Relaxed point defects in CuZn2InS4 (I-42m)

Each is one defect in a periodic cell, named by the atoms that it adds and removes. Nearby atoms may have rearranged, and its site needn't be the most stable one. Unless it was free, the lattice is the bulk crystal's, which may come from another functional.

Cr in place of one In atom (CrCu6In5S24Zn12, charge +3, atomic moments summing to 3.5 μB), relaxed in r2SCAN:
48
Lattice="2.7268 -8.1805 -5.4791 2.7268 8.1805 -5.4791 8.1805 -2.7268 5.4791" pbc="T T T"
Zn 5.449 -2.705 -8.177
Zn 5.47 2.694 -8.181
Zn 8.171 0.011 -8.144
S 4.02 -4.031 -6.878
S 6.801 -1.351 -6.736
S 4.109 1.345 -6.748
In 5.46 -5.485 -5.468
Cu 2.766 -2.709 -5.471
Cu 8.168 -2.724 -5.48
Cr 5.463 0.005 -5.496
Cu 2.756 2.726 -5.502
Cu 8.127 2.695 -5.477
S 4.128 -1.325 -4.218
S 6.781 1.331 -4.195
S 4.021 -6.936 -4.052
S 6.893 -4.021 -4.069
S 12.343 -4.008 -4.068
S 9.509 -1.456 -4.064
S 3.999 4.046 -4.069
Zn 5.461 -2.7 -2.781
Zn 2.746 0.028 -2.817
Zn 8.183 -0.017 -2.78
Zn 5.431 2.716 -2.775
Zn 8.184 -5.463 -2.745
Zn 10.917 -2.745 -2.697
Zn 8.163 5.443 -2.739
S 1.327 -1.259 -1.459
S 9.619 -9.654 -1.417
S 6.757 -6.738 -1.382
S 9.61 -4.186 -1.395
S 4.171 -4.137 -1.433
S 6.729 -1.262 -1.426
S 4.166 1.252 -1.429
S 9.621 1.267 -1.441
S 6.712 4.15 -1.428
In 8.224 -8.174 0.022
In 2.728 -2.707 0.005
In 8.141 -2.745 0.01
Cu 0.016 -0.031 -0.014
Cu 5.446 -0.01 0.013
In 8.175 2.713 -0.016
S 9.673 -6.732 1.445
S 6.695 -4.2 1.407
S 4.131 -1.264 1.447
S 9.607 -1.288 1.369
S 6.759 1.26 1.413
Zn 8.18 -5.446 2.734
Zn 8.204 -0.024 2.743

Cr in place of one In atom (CrCu6In5S24Zn12, charge +1, atomic moments summing to 1.7 μB), relaxed in r2SCAN:
48
Lattice="2.7268 -8.1805 -5.4791 2.7268 8.1805 -5.4791 8.1805 -2.7268 5.4791" pbc="T T T"
Zn 5.433 -2.718 -8.178
Zn 8.172 0.017 -8.17
S 4.017 -4.038 -6.873
S 4.121 1.35 -6.764
S 6.806 -1.356 -6.749
In 5.46 -5.484 -5.479
Cu 8.168 -2.706 -5.489
Cr 5.467 0.002 -5.489
Cu 2.751 2.692 -5.506
Cu 8.124 2.683 -5.458
Cu 2.776 -2.699 -5.446
S 4.124 -1.324 -4.205
S 6.791 1.336 -4.184
S 4.024 -6.915 -4.064
S 6.892 -4.025 -4.079
S 12.359 -4.027 -4.077
S 9.523 -1.446 -4.063
S 3.996 4.041 -4.069
Zn 5.472 -2.705 -2.775
Zn 2.732 0.029 -2.782
Zn 8.178 -0.032 -2.762
Zn 5.419 2.713 -2.765
Zn 2.777 -5.473 -2.718
Zn 8.19 -5.456 -2.745
Zn 10.942 -2.757 -2.711
Zn 8.169 5.458 -2.739
S 1.31 -1.28 -1.452
S 9.626 -9.634 -1.419
S 6.759 -6.739 -1.388
S 9.617 -4.175 -1.395
S 4.174 -4.128 -1.42
S 6.73 -1.287 -1.415
S 4.162 1.27 -1.421
S 9.616 1.267 -1.433
S 6.718 4.148 -1.428
In 8.228 -8.173 -0.004
In 8.139 -2.755 -0.008
In 2.72 -2.702 -0.005
Cu 0.008 -0.015 -0.009
Cu 5.44 -0.015 0.014
In 8.175 2.716 0.002
S 9.668 -6.741 1.439
S 6.698 -4.201 1.412
S 4.132 -1.277 1.442
S 9.59 -1.298 1.378
S 6.737 1.282 1.405
Zn 8.186 -5.453 2.734
Zn 8.176 -0.002 2.734

Cr in place of one In atom (CrCu6In5S24Zn12, charge -1, atomic moments summing to 3.3 μB), loosely relaxed in r2SCAN:
48
Lattice="2.7268 -8.1805 -5.4791 2.7268 8.1805 -5.4791 8.1805 -2.7268 5.4791" pbc="T T T"
Zn 5.467 -2.707 -8.206
Zn 8.153 -0.01 -8.2
Zn 5.439 2.69 -8.194
S 4.012 -4.018 -6.889
S 6.816 -1.361 -6.891
S 4.078 1.347 -6.893
In 5.46 -5.447 -5.486
Cu 8.114 -2.66 -5.523
Cr 5.471 0.015 -5.495
In 10.9 0.002 -5.473
Cu 2.801 2.656 -5.515
Cu 8.159 2.691 -5.451
In 5.455 5.431 -5.48
Cu 2.726 8.176 -5.479
Cu 2.76 -2.706 -5.445
S 4.024 -6.885 -4.087
S 6.889 -4.005 -4.07
S 12.335 -4.027 -4.09
S 4.048 -1.403 -4.086
S 9.465 -1.44 -4.07
S 6.886 1.404 -4.064
S 4.019 4.006 -4.06
Zn 5.412 -2.696 -2.76
Zn 2.762 -0.044 -2.757
Zn 5.489 2.689 -2.76
Zn 8.181 -5.446 -2.747
Zn 10.918 -2.723 -2.729
Zn 8.165 0.022 -2.746
Zn 10.916 2.717 -2.739
Zn 8.177 5.452 -2.742
S 9.614 -9.618 -1.413
S 6.747 -6.739 -1.415
S 4.168 -4.179 -1.408
S 9.616 -4.18 -1.404
S 1.289 -1.302 -1.404
S 6.749 -1.303 -1.399
S 4.164 1.284 -1.402
S 9.648 1.265 -1.39
S 6.722 4.182 -1.399
In 8.186 -2.736 0.004
Cu 5.452 -0.013 0.006
In 8.179 2.721 -0.022
S 9.627 -6.751 1.411
S 6.744 -4.172 1.417
S 4.155 -1.291 1.415
S 9.629 -1.299 1.414
S 6.746 1.285 1.405
Zn 8.193 -0.002 2.737

Cr in place of one In atom (CrCu6In5S24Zn12, charge -2, atomic moments summing to 3.8 μB), relaxed in r2SCAN:
48
Lattice="2.7268 -8.1805 -5.4791 2.7268 8.1805 -5.4791 8.1805 -2.7268 5.4791" pbc="T T T"
Cu 5.45 -0.008 -10.947
Zn 5.516 -2.685 -8.193
Zn 8.134 -0.056 -8.189
Zn 5.408 2.697 -8.182
S 4.02 -4.011 -6.9
S 6.87 -1.419 -6.88
S 4.039 1.422 -6.883
In 5.453 -5.447 -5.481
Cu 2.762 -2.694 -5.456
Cu 8.143 -2.707 -5.505
Cr 5.459 0.007 -5.479
In 10.88 -0.003 -5.462
Cu 2.758 2.684 -5.49
Cu 8.152 2.679 -5.455
In 5.455 5.414 -5.48
S 4.019 -6.885 -4.074
S 6.889 -4.016 -4.061
S 12.335 -4.023 -4.068
S 9.451 -1.45 -4.07
S 4.044 -1.416 -4.084
S 6.875 1.411 -4.072
S 4.015 3.995 -4.065
Zn 5.398 -2.69 -2.772
Zn 2.781 -0.06 -2.768
Zn 8.14 0.033 -2.776
Zn 5.5 2.681 -2.778
Zn 8.182 -5.448 -2.74
Zn 10.946 -2.668 -2.701
Zn 10.911 2.717 -2.742
Zn 8.175 5.445 -2.745
S 9.612 -9.618 -1.41
S 6.74 -6.751 -1.428
S 4.173 -4.183 -1.41
S 9.623 -4.167 -1.418
S 1.287 -1.305 -1.398
S 6.75 -1.307 -1.404
S 4.161 1.291 -1.401
S 9.63 1.274 -1.406
S 6.741 4.167 -1.402
In 8.198 -2.726 -0.002
Cu 5.46 -0.008 -0.002
In 8.198 2.73 -0.024
S 9.62 -6.733 1.387
S 6.747 -4.166 1.4
S 4.17 -1.3 1.394
S 9.629 -1.298 1.427
S 6.755 1.291 1.403
Zn 8.195 0 2.74

Cr in place of one In atom (CrCu6In5S24Zn12, atomic moments summing to 2.5 μB), loosely relaxed in r2SCAN:
48
Lattice="2.7268 -8.1805 -5.4791 2.7268 8.1805 -5.4791 8.1805 -2.7268 5.4791" pbc="T T T"
Zn 5.453 -2.712 -8.217
Zn 8.15 -0.002 -8.197
S 4.017 -4.01 -6.885
S 4.097 1.35 -6.905
S 6.782 -1.345 -6.843
In 5.463 -5.44 -5.478
Cu 8.125 -2.661 -5.535
Cr 5.439 0.029 -5.488
Cu 2.795 2.643 -5.528
In 5.45 5.447 -5.483
Cu 2.811 -2.652 -5.421
Cu 8.1 2.634 -5.421
S 4.024 -6.89 -4.088
S 6.905 -3.997 -4.075
S 12.347 -4.024 -4.102
S 9.486 -1.43 -4.088
S 4.14 -1.344 -4.086
S 6.805 1.318 -4.07
S 4.005 4.007 -4.075
Zn 10.913 -2.737 -2.756
Zn 2.738 -5.463 -2.749
Zn 8.187 -5.445 -2.744
Zn 5.463 -2.718 -2.729
Zn 2.757 -0.006 -2.741
Zn 8.176 -0.029 -2.73
Zn 5.445 2.703 -2.747
Zn 10.909 2.715 -2.744
Zn 8.168 5.45 -2.742
S 9.62 -9.624 -1.426
S 6.741 -6.737 -1.409
S 4.169 -4.175 -1.405
S 9.626 -4.172 -1.399
S 1.296 -1.299 -1.431
S 6.747 -1.305 -1.374
S 4.163 1.287 -1.39
S 9.641 1.253 -1.409
S 6.716 4.164 -1.411
In 8.204 -8.164 -0.01
In 8.169 -2.762 0.019
Cu 0.009 -0.003 -0.015
Cu 5.447 -0.008 0.021
In 8.179 2.712 -0.017
S 9.655 -6.715 1.398
S 6.701 -4.209 1.412
S 4.142 -1.287 1.427
S 9.624 -1.307 1.406
S 6.746 1.287 1.412
Zn 8.195 0 2.736
